Relaxed structures: Pm-3m LaMg(110) on P6/mmm CoSn(10-10)

4 cells of LaMg(110) on 4 of CoSn(10-10), with [1-11] along [1-213]; the film is strained by +2.5% and −4.1% in the plane and −0.8% along its normal. The learned potential PET-MAD placed the film on the substrate, for up to three pairs of terminations. DFT then relaxed up to 6 Å on each side of the interface, with the rest of the substrate held and the rest of the film rigid, and the same atoms of each slab alone.

The interface (36 Co, 20 La, 20 Mg and 36 Sn atoms), relaxed in r2SCAN+rVV10:
112
Lattice="4.1743 5.2309 0 -8.3486 10.4619 0 0 0 38.4" pbc="T T F"
Sn -2.09 5.23 6.591
Sn 2.084 5.23 6.591
Sn -6.265 10.461 6.591
Sn -2.09 10.461 6.591
Co -0.002 1.232 7.524
Co -0.004 3.998 7.524
Co -4.177 6.463 7.524
Co -0.002 6.463 7.524
Co -4.178 9.229 7.524
Co -0.004 9.229 7.524
Co -4.177 11.694 7.524
Co -4.178 14.46 7.524
Sn 2.085 2.615 8.02
Sn -2.09 7.846 8.02
Sn 2.085 7.846 8.02
Sn -2.09 13.077 8.02
Co -0.002 2.618 9.63
Co -4.176 7.849 9.63
Co -0.002 7.849 9.63
Co -4.176 13.08 9.63
Sn -4.169 5.232 9.717
Sn 0.006 5.232 9.717
Sn -8.343 10.463 9.717
Sn -4.169 10.463 9.717
Sn -2.088 2.616 11.13
Sn 2.086 2.616 11.13
Sn -6.262 7.847 11.13
Sn -2.088 7.847 11.13
Co 0 1.308 11.921
Co 0 3.923 11.921
Co -4.174 6.539 11.921
Co 0 6.539 11.921
Co -4.174 9.154 11.921
Co 0 9.154 11.921
Co -4.174 11.77 11.921
Co -4.174 14.385 11.921
Sn -2.087 5.231 12.677
Sn 2.087 5.231 12.677
Sn -6.261 10.462 12.677
Sn -2.087 10.462 12.677
Sn 0.027 2.621 14.123
Co -4.183 5.246 14.195
Co 0.019 5.255 14.161
Sn -4.175 7.838 14.227
Sn 0.005 7.88 14.157
Co -4.166 10.406 14.21
Sn -4.169 13.051 14.186
Co -4.159 15.658 14.194
Sn -2.059 5.255 15.643
Sn 2.112 5.216 15.687
Sn -6.259 10.432 15.72
Sn -2.075 10.408 15.726
Co 0.035 3.899 16.339
Co 0.03 1.359 16.351
Co 0.025 6.6 16.355
Co -4.158 11.743 16.39
Co -4.138 6.525 16.481
Co 0.054 9.164 16.457
Co -4.169 14.346 16.495
Co -4.214 9.158 16.57
Sn -2.051 2.595 17.174
Sn -2.044 7.824 17.319
Sn -2.102 13.005 17.285
Sn -6.228 13.079 17.276
Sn -0.074 5.287 18.497
Sn -0.048 0.163 18.566
Sn -3.254 5.175 18.642
Co 0.074 2.75 18.681
Co -4.155 7.693 18.745
Co -4.232 12.468 18.723
Co 0.093 7.884 18.77
Sn -5.178 10.033 19.012
La -2.118 10.372 19.215
La -1.485 2.555 20.409
La -3.68 13.505 20.546
Mg -6.62 11.968 20.566
Mg 1.447 4.521 20.802
La -1.558 6.911 20.796
Mg -4.614 7.722 21.211
Mg 0.283 9.556 21.378
Mg -0.028 0.707 23.327
Mg -0.915 4.314 23.401
Mg -1.966 9.058 23.439
La -5.171 10.102 23.497
Mg -2.661 12.391 23.636
La 2.289 3.142 23.718
La 0.947 7.086 23.711
La -3.686 6.136 23.939
La -0.568 2.619 26.439
Mg 1.519 5.234 26.439
La -1.611 6.542 26.439
Mg -4.742 7.85 26.439
Mg 0.476 9.158 26.439
La -2.655 10.465 26.439
Mg -5.786 11.773 26.439
La -3.698 14.389 26.439
Mg -0.042 0.656 29.238
La 2.043 3.273 29.198
Mg -1.086 4.579 29.238
La -4.218 5.888 29.198
La 0.999 7.196 29.198
Mg -2.13 8.503 29.238
La -5.262 9.812 29.198
Mg -3.173 12.426 29.238
Mg 1.516 5.233 31.84
Mg -4.745 7.849 31.84
Mg 0.472 9.156 31.84
Mg -5.789 11.772 31.84
La -0.571 2.616 31.916
La -1.615 6.54 31.916
La -2.659 10.463 31.916
La -3.702 14.386 31.916

The strained slab of Pm-3m LaMg(110) alone (20 La and 20 Mg atoms), relaxed in r2SCAN+rVV10:
40
Lattice="4.1743 5.2309 0 -8.3486 10.4619 0 0 0 24" pbc="T T F"
La -0.739 2.485 6.495
La -1.557 6.335 6.489
La -2.825 10.333 6.495
La -3.644 14.182 6.49
Mg 1.538 4.941 6.606
Mg -4.723 7.558 6.606
Mg 0.339 9.114 6.602
Mg -5.923 11.73 6.603
Mg -0.063 0.512 9.152
Mg -1.096 4.416 9.219
Mg -2.15 8.358 9.152
Mg -3.183 12.263 9.219
La 2.035 3.118 9.347
La -4.227 5.733 9.347
La 0.967 7.042 9.278
La -5.294 9.658 9.278
La -0.599 2.459 12.011
Mg 1.488 5.074 12.011
La -1.643 6.382 12.011
Mg -4.773 7.69 12.011
Mg 0.445 8.997 12.011
La -2.686 10.305 12.011
Mg -5.817 11.613 12.011
La -3.73 14.228 12.011
Mg -0.074 0.496 14.811
La 2.012 3.113 14.77
Mg -1.117 4.419 14.811
La -4.25 5.728 14.77
La 0.968 7.036 14.77
Mg -2.161 8.342 14.811
La -5.293 9.651 14.77
Mg -3.204 12.265 14.811
Mg 1.485 5.073 17.412
Mg -4.777 7.688 17.412
Mg 0.441 8.996 17.412
Mg -5.82 11.611 17.412
La -0.603 2.456 17.489
La -1.646 6.379 17.489
La -2.69 10.303 17.489
La -3.733 14.226 17.489

The interface (36 Co, 20 La, 20 Mg and 36 Sn atoms), relaxed in r2SCAN+rVV10:
112
Lattice="4.1743 5.2309 0 -8.3486 10.4619 0 0 0 38.4" pbc="T T F"
Co -0.004 0.004 6.782
Sn 0 2.62 6.758
Co -4.178 5.235 6.782
Co -0.004 5.235 6.782
Sn -4.174 7.851 6.758
Sn 0 7.851 6.758
Co -4.178 10.466 6.782
Sn -4.174 13.082 6.758
Sn -2.091 5.232 8.082
Sn 2.084 5.232 8.082
Sn -6.265 10.463 8.082
Sn -2.091 10.463 8.082
Co -0.001 1.281 8.996
Co -0.003 3.953 8.996
Co -4.175 6.512 8.996
Co -0.001 6.512 8.996
Co -4.177 9.183 8.996
Co -0.003 9.183 8.996
Co -4.175 11.743 8.996
Co -4.177 14.414 8.996
Sn -2.088 2.617 9.702
Sn 2.086 2.617 9.702
Sn -6.263 7.848 9.702
Sn -2.088 7.848 9.702
Co 0 2.619 11.232
Sn -4.17 5.233 11.243
Sn 0.004 5.233 11.243
Co -4.174 7.85 11.232
Co 0 7.85 11.232
Sn -8.345 10.464 11.243
Sn -4.17 10.464 11.243
Co -4.174 13.081 11.232
Sn -2.087 2.615 12.733
Sn 2.087 2.616 12.733
Sn -6.261 7.846 12.733
Sn -2.087 7.846 12.733
Co 0 1.308 13.488
Co 0 3.923 13.488
Co -4.174 6.539 13.488
Co 0 6.539 13.488
Co -4.174 9.154 13.488
Co 0 9.154 13.488
Co -4.174 11.77 13.488
Co -4.174 14.385 13.488
Sn 2.089 5.23 14.249
Sn -6.266 10.463 14.23
Sn -2.082 10.461 14.231
Sn -2.089 5.232 14.252
Sn 0.006 2.629 15.731
Co 0 5.232 15.746
Sn -0.003 7.841 15.713
Co -4.175 10.463 15.745
Sn -4.164 13.088 15.749
Co -0.009 0.018 15.771
Co -4.164 5.218 15.775
Sn -4.187 7.837 15.752
Sn -2.106 10.433 17.221
Sn -6.246 10.494 17.221
Sn -2.072 5.191 17.291
Sn 2.075 5.28 17.281
Co 0.032 1.346 17.991
Co 0.013 3.904 17.994
Co -4.208 6.484 18.012
Co -0.007 6.595 17.963
Co -0.03 9.112 17.984
Co -4.189 9.154 18.008
Co -4.167 11.772 18.008
Co -4.142 14.433 18.003
Sn -2.141 7.812 18.691
Sn -6.219 13.123 18.703
Sn -2.088 13.075 18.683
Sn -2.075 2.621 18.84
Mg 3.043 5.386 20.225
Mg -3.066 5.014 20.256
La -6.226 10.44 20.514
La -2.13 10.472 20.515
Mg -4.138 7.859 20.698
Mg -4.208 13.041 20.7
La -0.121 6.984 20.901
La 0.117 3.324 20.986
Mg -2.089 13.078 23.156
La 2.084 7.824 23.279
La 3.133 4.065 23.499
La -3.138 6.404 23.517
Mg -1.056 9.076 23.549
La -4.164 10.453 23.628
Mg -7.268 11.81 23.593
Mg -0.012 5.215 23.761
La 0.513 3.255 26.29
Mg -2.618 4.562 26.29
Mg 2.6 5.87 26.29
La -0.531 7.178 26.29
Mg -3.662 8.486 26.29
La -6.793 9.793 26.29
La -1.575 11.101 26.29
Mg -4.705 12.409 26.29
La -3.138 6.524 29.049
La 2.08 7.832 29.049
La -4.182 10.447 29.049
La -5.225 14.37 29.049
Mg -0.006 5.215 29.09
Mg -1.049 9.138 29.09
Mg -7.311 11.754 29.09
Mg -2.093 13.061 29.09
Mg -2.622 4.561 31.691
Mg 2.596 5.869 31.691
Mg -3.665 8.484 31.691
Mg -4.709 12.407 31.691
La 0.509 3.252 31.767
La -0.535 7.175 31.767
La -6.796 9.791 31.767
La -1.578 11.098 31.767
